Relaxed point defects in Ti5Al13Hf2 (Pmmm)

Each is one defect in a periodic cell, named by the atoms that it adds and removes. Nearby atoms may have rearranged, and its site needn't be the most stable one. Unless it was free, the lattice is the bulk crystal's, which may come from another functional.

One interstitial H atom (Al26HHf4Ti10), relaxed in r2SCAN with the lattice free:
41
Lattice="-3.9435 -4.0658 0 -7.887 0 0 19.7176 0 -20.3624" pbc="T T T"
Al 9.863 -2.046 -18.422
Al 13.805 -2.046 -18.422
Ti 11.834 -0.013 -18.237
Ti 15.777 -0.014 -18.245
Al 7.89 -2.048 -16.358
Al 11.834 -2.045 -16.358
Al 9.862 -0.013 -16.381
Al 13.806 -0.013 -16.381
Hf 7.89 -0.013 -14.38
Hf 11.834 -0.013 -14.377
Al 5.918 -2.046 -14.162
Al 9.862 -2.046 -14.162
Al 3.947 -2.046 -12.247
Al 7.89 -2.046 -12.247
Ti 5.919 -0.013 -12.062
Ti 9.862 -0.013 -12.062
Al 1.975 -2.046 -10.184
Al 5.918 -2.046 -10.184
Al 3.947 -0.013 -10.183
Al 7.89 -0.013 -10.184
Ti 1.975 -0.013 -8.306
Ti 5.918 -0.013 -8.306
Al 0.003 -2.046 -8.12
Al 3.947 -2.046 -8.12
Al -1.969 -2.046 -6.206
Al 1.975 -2.046 -6.206
Hf 0.003 -0.013 -5.991
Hf 3.947 -0.013 -5.988
Al -3.94 -2.048 -4.01
Al 0.003 -2.045 -4.01
Al -1.969 -0.013 -3.987
Al 1.975 -0.013 -3.987
Ti -3.94 -0.014 -2.123
Ti 0.003 -0.013 -2.131
Al -5.913 -2.046 -1.946
Al -1.968 -2.046 -1.946
Al -3.94 -2.114 -0.003
Al -7.884 -1.98 -0.003
Ti -5.903 -0.013 -0.003
H -3.94 -0.024 -0.003
Ti -1.978 -0.013 -0.003
